Relaxed structures: amorphous Si54La21P14Ca11 oxide

A learned potential made each cell by melting and quenching, and DFT then relaxed it at 0 K.

A cell of the glass, with its volume free (Ca4La7O65P5Si19), relaxed in r2SCAN+rVV10:
100
Lattice="11.1174 0 0 0 11.1174 0 0 0 11.1174" pbc="T T T"
O 8.617 5.796 0.101
O 7.084 3.638 0.214
Si 5.837 8.856 0.465
O 6.771 7.503 0.641
O 4.342 8.46 0.749
O 9.755 3.396 0.85
O 2.564 0.726 0.967
O 7.626 1.235 1.04
O 5.092 2.098 1.214
Si 7.827 10.798 1.244
Si 6.637 2.47 1.287
Ca 2.439 9.57 1.398
O 1.928 6.853 1.522
O 6.473 9.964 1.47
O 0.113 9.854 1.713
Si 3.65 1.499 1.87
La 4.241 6.418 2.082
Ca 0.661 3.1 2.208
O 10.709 1.044 2.391
O 8.88 10.462 2.43
O 0.088 5.316 2.54
Ca 9.231 6.683 2.531
O 7.277 5.555 2.623
O 4.284 0.224 2.725
O 3.009 2.692 2.745
P 10.453 10.696 2.685
O 7.066 3.063 2.774
P 1.202 6.368 2.777
O 5.117 4.477 3.341
P 6.64 4.431 3.361
O 0.46 7.493 3.506
O 3.045 8.734 3.517
O 2.276 5.664 3.671
O 6.807 0.521 3.824
O 5.145 7.227 3.876
Si 5.264 0.132 3.988
O 8.157 8.22 4.008
O 10.474 10.233 4.133
Si 4.314 8.447 4.502
O 1.007 2.929 4.628
O 5.303 9.758 4.634
O 1.65 0.194 4.701
O 7.104 4.363 4.845
O 9.365 6.246 4.907
La 3.47 3.634 4.992
O 4.557 1.16 5.089
La 8.297 10.562 5.109
La 1.339 9.023 5.211
Ca 0.265 5.132 5.304
P 8.548 7.475 5.289
Si 1.006 1.48 5.364
O 10.617 1.212 6.006
O 7.241 6.882 5.997
O 3.677 8.211 5.977
Si 6.784 5.314 6.154
O 9.078 8.526 6.248
O 0.504 7.131 6.416
O 2.203 4.841 6.531
O 5.276 5.32 6.616
Si 4.871 1.116 6.694
O 6.311 0.353 6.85
O 1.903 1.729 6.76
O 8.475 1.498 7.149
O 4.749 2.654 7.103
O 10.14 3.558 7.195
O 7.686 4.574 7.294
Si 10.05 1.893 7.391
O 3.85 0.164 7.529
Si 2.324 0.604 7.844
O 1.43 10.365 7.812
Si 0.024 6.929 7.927
Si 9.151 4.584 8.013
O 9.718 6.087 7.984
La 4.616 7.424 7.956
Si 7.339 0.786 8.073
Si 2.246 5.02 8.128
O 8.002 10.427 8.429
O 1.845 3.551 8.743
O 3.671 5.459 8.736
O 1.044 5.934 8.701
O 0.04 8.341 8.721
O 10.582 1.349 8.778
O 2.776 8.317 8.795
La 5.622 3.838 8.974
Si 1.44 9.156 9.01
O 6.667 1.671 9.173
O 2.264 1.26 9.362
O 8.84 3.948 9.454
O 6.437 6.106 9.515
O 8.337 7.981 9.688
Si 7.828 9.511 9.731
P 2.351 2.748 9.945
O 6.198 9.381 10.05
O 3.756 3.102 10.295
O 1.318 9.877 10.427
Si 7.526 6.774 10.473
La 0.187 0.671 10.901
O 1.32 2.833 11.043
O 8.567 10.273 10.985
Si 8.699 4.123 11.081

A cell of the glass, with its volume free (Ca4La7O65P5Si19), relaxed in r2SCAN+rVV10:
100
Lattice="11.2326 0 0 0 11.2326 0 0 0 11.2326" pbc="T T T"
O 5.874 1.529 0.114
O 3.043 3.593 0.163
O 10.528 1.053 0.413
P 2.678 5.053 0.393
Ca 0.874 2.742 0.48
O 1.138 5.227 0.507
Si 7.666 6.693 0.539
Si 6.436 2.947 0.636
O 8.59 5.373 0.756
O 8.569 7.956 0.939
La 6.377 10.703 0.897
O 8.057 2.793 0.96
O 4.948 8.78 1.034
O 8.712 10.712 1.265
O 6.256 6.648 1.381
O 3.336 5.751 1.554
Si 8.859 4.044 1.667
O 1.929 10.159 1.689
O 10.388 3.61 1.82
O 5.702 3.526 1.899
P 5.548 7.9 2.091
O 0.108 8.115 2.119
Si 0.849 9.536 2.628
La 9.843 1.286 2.663
O 6.672 8.715 2.799
O 1.16 1.599 2.902
O 1.943 3.905 2.928
O 6.674 0.491 2.997
O 10.767 10.445 3.029
O 8.24 4.092 3.179
La 0.746 5.979 3.248
O 4.659 7.365 3.188
La 9.083 8.729 3.207
La 4.56 4.75 3.318
O 9.34 6.423 3.319
P 1.997 2.595 3.695
O 3.43 2.336 4.123
Si 8.309 5.443 4.119
O 1.359 9.113 4.173
O 6.823 6.037 4.287
P 6.718 0.296 4.507
O 2.599 5.87 4.566
O 8.357 11.105 4.639
O 5.982 10.307 5.003
O 1.191 2.811 5.105
La 5.907 7.975 5.221
O 6.477 1.527 5.314
O 11.231 6.451 5.34
O 10.297 1.306 5.38
O 1.458 0.209 5.528
Si 0.957 9.896 5.523
O 8.973 5.037 5.552
O 8.255 8.424 5.647
O 4.541 4.788 5.83
Si 0.606 1.534 5.926
O 10.558 9.986 5.85
Si 9.459 11.212 5.862
Si 3.248 5.717 6.009
Si 10.204 5.758 6.331
Ca 4.679 2.559 6.353
O 3.745 7.308 6.354
O 1.732 9.137 6.731
O 2.32 5.242 7.246
Si 8.488 7.948 7.165
Si 3.117 8.518 7.244
O 8.742 0.201 7.275
O 10.938 4.652 7.276
O 9.631 6.862 7.41
O 4.324 9.601 7.412
O 0.48 1.639 7.524
O 6.994 7.325 7.543
O 3.073 2.014 7.832
Si 1.022 4.908 8.146
O 8.739 9.081 8.319
O 5.522 3.105 8.458
O 6.537 10.563 8.48
Si 8.157 10.586 8.529
Si 1.665 2.053 8.583
O 7.77 4.371 8.601
O 2.892 7.926 8.698
O 5.558 5.59 8.878
Si 5.121 9.825 8.854
Si 6.352 6.998 9.014
O 1.252 3.596 9.066
P 6.388 4.2 9.055
O 0.85 6.246 9.105
O 5.49 8.314 9.389
Si 2.169 7.006 9.771
Ca 4.155 1.913 9.915
O 4.33 10.677 9.945
O 1.771 1.247 9.978
O 8.594 11.166 9.969
O 7.472 6.849 10.171
O 3.149 5.839 10.317
O 6.255 4.029 10.631
O 10.696 9.757 10.785
Ca 1.967 10.284 10.792
O 1.604 8.012 10.856
La 10.648 7.48 11.056
Si 9.711 10.968 11.2

A cell of the glass, with its volume free (Ca4La7O65P5Si19), relaxed in r2SCAN+rVV10:
100
Lattice="11.5307 0 0 0 11.5307 0 0 0 11.5307" pbc="T T T"
Si 2.046 2.165 0.047
Si 4.981 6.041 0.043
O 4.957 7.65 0.005
O 11.032 8.291 0.157
P 10.738 11.468 0.173
O 3.477 5.558 0.264
O 8.314 4.124 0.392
O 4.747 0.384 0.548
O 3.497 2.783 0.536
O 6.116 2.743 0.677
Ca 10.458 3.529 0.684
O 8.529 8.612 0.837
Si 4.793 1.898 0.989
O 10.178 6.049 0.951
Si 6.997 3.969 1.242
O 6.071 5.377 1.168
O 1.036 6.651 1.188
P 11.129 7.178 1.32
O 1.583 1.293 1.379
O 6.366 9.873 1.634
O 10.603 11.034 1.602
La 2.283 4.807 2.141
Si 7.673 9.088 2.181
O 2.868 8.994 2.337
O 0.268 3.277 2.547
O 4.698 1.743 2.631
O 10.921 7.891 2.627
Si 1.04 1.855 2.804
O 3.667 6.655 2.814
La 4.538 10.766 2.795
O 7.294 3.807 2.858
O 7.24 7.758 3.013
O 8.539 9.953 3.254
P 3.351 8.024 3.406
O 4.309 4.219 3.463
O 2.394 2.543 3.577
La 5.902 6.103 3.673
La 10.844 10.07 3.667
O 0.208 0.943 3.798
Si 4.022 2.689 3.788
O 4.636 8.517 4.074
Si 7.88 3.337 4.353
O 2.87 11.491 4.411
O 9.442 3.496 4.523
O 1.423 5.246 4.537
O 2.232 7.829 4.464
O 5.983 11.243 4.518
O 7.359 1.874 4.819
O 4.71 2.103 5.121
La 0.099 3.313 5.226
Si 6.012 1.11 5.294
O 6.952 4.361 5.257
Si 1.611 6.589 5.394
O 9.84 8.878 5.417
La 7.352 9.152 5.405
P 2.376 0.247 5.803
O 7.079 6.79 5.794
O 0.254 7.274 5.848
O 1.742 1.566 6.115
O 1.337 10.609 6.132
Si 7.221 5.363 6.531
Si 10.579 8.079 6.602
O 2.602 6.351 6.683
O 3.55 11.516 6.824
O 5.946 0.757 6.906
O 5.46 9.82 6.929
O 11.269 4.519 7.244
O 8.544 4.795 7.271
O 9.895 6.89 7.446
O 8.336 9.092 7.45
P 4.989 11.138 7.448
O 5.984 5.216 7.584
O 11.333 9.102 7.636
Si 1.239 9.81 7.583
O 2.473 8.776 7.667
Si 9.982 5.316 7.854
Si 2.851 7.242 8.047
O 4.443 7.206 8.433
O 1.356 10.92 8.726
Si 5.736 6.302 8.758
O 7.095 7.187 8.943
Si 7.931 8.643 8.898
O 4.808 11.303 8.913
O 2.011 6.716 9.309
Ca 0.885 4.81 9.411
O 10.134 5.159 9.466
O 7.218 9.734 9.79
O 9.213 8.146 9.877
O 5.647 5.486 10.166
Si 1.885 11.071 10.245
O 2.301 1.114 10.387
O 2.877 9.908 10.701
Ca 8.533 6.029 10.783
La 5.338 9.97 10.859
O 9.742 10.557 10.877
Si 9.594 8.973 11.214
O 0.572 10.928 11.208
O 1.126 3.45 11.262
O 10.504 1.381 11.427
Ca 2.539 7.769 11.431

A cell of the glass, with its volume free (Ca4La8O64P4Si19), relaxed in r2SCAN+rVV10:
99
Lattice="11.0463 0 0 0 11.0463 0 0 0 11.0463" pbc="T T T"
O 6.616 8.466 0.027
La 9.757 1.625 0.118
O 4.215 7.814 0.114
O 1.303 1.888 0.162
O 0.903 6.492 0.219
La 2.445 10.77 0.314
O 10.383 3.88 0.483
O 5.785 1.625 0.73
O 3.248 3.316 0.731
O 1.974 8.481 0.744
O 6.584 4.303 0.768
O 3.21 5.873 0.866
O 10.338 8.542 0.994
Si 0.622 7.704 1.254
La 6.789 10.451 1.386
O 9.072 10.841 1.396
Si 6.572 2.815 1.499
Si 2.791 4.563 1.696
O 8.051 2.273 1.819
Si 10.231 9.889 1.94
Si 10.823 3.87 2.033
O 0.587 10.681 1.961
La 5.64 6.679 2.078
O 1.296 4.452 2.226
O 7.897 6.736 2.538
O 10.735 2.384 2.659
O 5.523 9.014 2.722
O 3.271 10.142 2.67
O 0.849 7.37 2.798
O 9.828 4.816 2.924
O 5.889 3.036 2.984
O 3.823 4.605 2.971
O 3.35 2.007 3.268
O 3.601 7.641 3.326
P 4.102 9.097 3.429
O 9.769 9.283 3.375
Si 8.902 6.017 3.501
Si 4.377 3.157 3.607
La 1.368 1.008 3.918
La 8.558 2.154 4.221
O 7.733 10.783 4.167
O 9.948 6.915 4.41
Si 0.506 7.218 4.353
O 5.707 6.182 4.542
Si 9.178 10.16 4.616
O 10.178 0.367 4.809
O 8.156 5.257 4.786
O 4.327 9.476 4.876
O 1.246 6.062 5.137
O 4.533 3.418 5.206
O 0.78 8.643 5.189
Ca 3.541 6.149 5.315
Si 6.89 6.002 5.59
O 6.741 2.001 5.698
Ca 6.034 10.597 5.703
O 10.03 2.926 5.78
O 1.987 10.654 5.936
O 1.574 2.411 5.986
Ca 10.287 5.203 6.04
O 9.069 9.242 5.958
O 7.368 7.434 6.232
Si 5.312 2.427 6.269
P 1.411 9.359 6.39
O 4.584 1.046 6.684
Si 0.207 2.663 6.806
O 6.732 5.027 6.87
Si 8.697 8.02 6.981
O 2.477 8.383 6.999
O 4.236 5.762 7.38
O 9.771 6.922 7.408
O 0.33 9.644 7.479
Ca 2.627 1.092 7.586
O 5.212 3.222 7.718
O 0.27 1.323 7.833
O 0.058 3.97 7.767
Si 5.435 4.881 7.874
O 6.738 10.759 7.861
O 9.204 0.02 8.014
O 8.241 8.826 8.411
Si 10.803 10.932 8.392
Si 3.124 8.59 8.552
P 7.971 10.337 8.624
O 4.759 8.526 8.751
O 2.643 10.065 8.989
La 5.726 1.403 9.432
O 5.924 4.949 9.428
O 2.441 7.345 9.385
La 10.668 5.379 9.563
O 3.272 1.888 9.752
O 7.593 2.827 9.91
O 1.79 4.005 9.856
O 11.034 10.83 9.948
O 7.82 10.854 10.044
O 8.482 5.368 10.054
Si 7.246 4.399 10.244
Si 5.232 8.787 10.333
P 2.339 2.826 10.569
O 4.913 10.37 10.68
Si 2.676 7.15 11.006

A cell of the glass, with its volume free (Ca4La7O63P5Si18), relaxed in r2SCAN+rVV10:
97
Lattice="10.925 0 0 0 10.925 0 0 0 10.925" pbc="T T T"
O 7.585 4.069 0.103
Si 4.214 3.186 0.162
La 9.605 9.215 0.423
O 0.405 6.419 0.459
O 6.143 5.999 0.757
O 3.033 3.791 1.036
O 5.427 2.635 1.184
O 4.949 10.884 1.189
La 1.852 1.325 1.336
O 7.804 10.87 1.305
La 6.009 8.807 1.543
O 0.277 2.854 1.724
O 0.054 10.455 1.665
Si 5.023 1.306 2.097
O 8.537 2.297 2.1
Si 0.757 6.63 2.068
O 8.259 8.024 2.171
O 2.381 6.823 2.276
O 0.106 8.102 2.345
P 7.884 0.969 2.414
Ca 6.713 4.146 2.46
O 8.65 5.565 2.524
O 3.692 1.674 2.875
O 2.278 9.39 2.91
O 6.441 1.326 2.975
O 0.479 5.381 3.016
Si 0.638 9.764 3.036
P 8.259 6.864 3.148
Ca 2.779 4.123 3.248
O 4.477 7.767 3.213
Si 2.855 7.956 3.337
O 0.984 0.446 3.601
O 4.843 5.108 3.634
O 8.543 0.304 3.659
La 10.074 3.658 3.843
O 6.813 6.81 3.754
O 6.434 9.609 3.76
Si 5.223 6.568 4.114
O 9.166 7.169 4.383
O 7.703 4.133 4.492
O 10.875 9.306 4.497
Si 7.473 10.378 4.648
O 1.48 2.8 4.731
O 2.397 7.671 4.876
Si 0.857 1.311 4.955
Si 9.714 8.479 5.208
O 10.303 1.543 5.519
O 4.734 6.97 5.615
O 8.478 9.452 5.559
O 6.986 0.607 5.7
O 5.696 2.941 5.683
O 4.364 0.629 5.85
Si 6.913 3.997 5.858
O 1.86 0.376 5.984
O 10.377 4.45 6.119
Si 3.165 6.899 6.116
Si 5.729 1.451 6.325
O 2.574 5.447 6.326
O 6.468 5.373 6.609
O 10.337 7.907 6.611
P 3.13 0.773 6.799
O 7.992 3.412 6.959
O 3.067 2.188 7.273
La 1.427 3.76 7.338
Si 9.361 4.227 7.343
Ca 8.745 1.061 7.4
O 2.95 7.86 7.464
Ca 1.248 9.437 7.619
O 6.829 7.747 7.807
O 10.875 0.38 7.944
O 5.886 1.534 7.894
O 9.146 5.774 7.91
Si 6.219 6.261 7.928
O 3.215 10.678 7.913
Si 9.92 7.173 8.023
O 7.348 10.304 8.328
O 9.976 3.21 8.418
O 4.675 6.323 8.366
O 0.405 7.082 8.805
Si 7.514 8.821 8.841
Si 3.721 7.513 8.936
O 9.107 8.287 8.877
O 6.945 5.616 9.254
La 5.153 0.11 9.526
P 0.024 0.423 9.471
O 1.027 4.632 9.56
O 4.416 8.751 9.639
O 2.651 6.815 9.941
O 0.613 9.973 9.875
O 0.848 1.601 10.004
Si 1.18 6.156 9.96
O 9.532 0.597 10.063
O 5.155 4.225 10.186
O 3.745 1.852 10.327
O 7.188 8.777 10.43
P 6.465 5 10.593
La 9.976 3.217 10.838

A cell of the glass, with its volume free (Ca3La7O64P5Si19), relaxed in r2SCAN+rVV10:
98
Lattice="10.9561 0 0 0 10.9561 0 0 0 10.9561" pbc="T T T"
O 6.507 2.217 0.033
Si 4.934 1.939 0.113
Si 3.861 4.799 0.182
P 9.877 1.014 0.276
O 0.424 1.149 0.342
O 4.002 3.23 0.37
O 6.558 9.732 0.555
O 3.1 10.015 0.648
O 9.042 2.191 0.855
O 7.69 7.54 1.127
O 9.415 10.763 1.105
Si 10.11 4.981 1.184
O 4.814 0.962 1.427
O 0.082 6.3 1.537
O 8.588 5.268 1.596
O 3.665 5.251 1.776
Si 6.512 8.66 1.842
Si 3.919 10.633 1.909
O 10.727 3.767 2.036
Ca 0.671 10.369 2.031
La 7.41 0.9 2.109
Si 7.351 6.23 2.208
O 5.834 7.238 2.389
O 5.05 9.545 2.381
O 1.692 8.24 2.47
O 6.462 4.886 2.599
O 2.217 3.419 2.76
Si 0.412 7.329 2.764
O 10.075 8.345 2.794
O 2.834 0.028 3.019
P 3.426 4.339 3.023
O 7.569 9.338 3.015
Si 0.647 3.217 3.213
O 4.556 3.336 3.285
O 0.405 1.617 3.472
O 8.078 6.814 3.627
La 3.794 7.812 3.639
O 6.939 2.442 3.654
Si 8.713 8.347 3.682
Si 6.138 3.82 3.768
O 10.102 10.611 4.02
O 3.255 5.316 4.134
O 0.556 6.599 4.206
O 0.339 3.908 4.602
P 10.685 0.824 4.729
O 4.458 9.961 4.981
Ca 3.097 0.905 5.135
O 5.943 4.579 5.176
O 9.548 1.721 5.308
O 5.752 7.869 5.331
O 8.949 8.431 5.28
O 2.771 7.339 5.614
O 0.849 0.601 5.722
Si 1.252 6.86 5.684
O 2.485 3.123 5.931
O 8.778 4.313 5.926
P 5.465 9.267 5.898
Si 1.051 3.827 6.074
La 7.569 6.202 6.086
O 6.685 10.081 6.232
O 0.397 8.033 6.391
Si 9.329 2.937 6.477
O 1.238 5.409 6.472
La 3.979 5.077 6.634
Si 9.835 8.524 6.681
O 10.884 3.122 7.038
O 4.653 9.02 7.239
O 9.877 10.006 7.293
O 4.076 0.672 7.406
O 9.117 7.39 7.598
O 8.438 2.31 7.665
O 5.861 6.014 7.797
Ca 7.935 0.047 7.861
O 4.397 3.327 8.122
Si 4.391 10.253 8.264
Si 3.633 1.979 8.433
O 3.077 6.416 8.384
O 2.048 1.924 8.533
La 0.562 0.322 8.589
O 3.005 9.854 9.021
O 5.809 10.341 9.088
O 0.736 6.718 9.342
Si 6.098 6.261 9.368
O 8.138 9.225 9.442
O 7.619 5.756 9.65
P 2.191 6.5 9.572
O 9.448 0.966 9.733
O 4.236 1.252 9.801
La 8.255 3.422 9.838
O 5.859 7.818 9.802
La 9.48 7.301 9.978
Si 6.644 9.22 9.964
O 0.792 9.501 10.332
O 5.126 5.447 10.422
Si 2.363 9.231 10.406
O 2.439 5.212 10.461
O 2.751 7.645 10.526
O 10.055 4.746 10.556
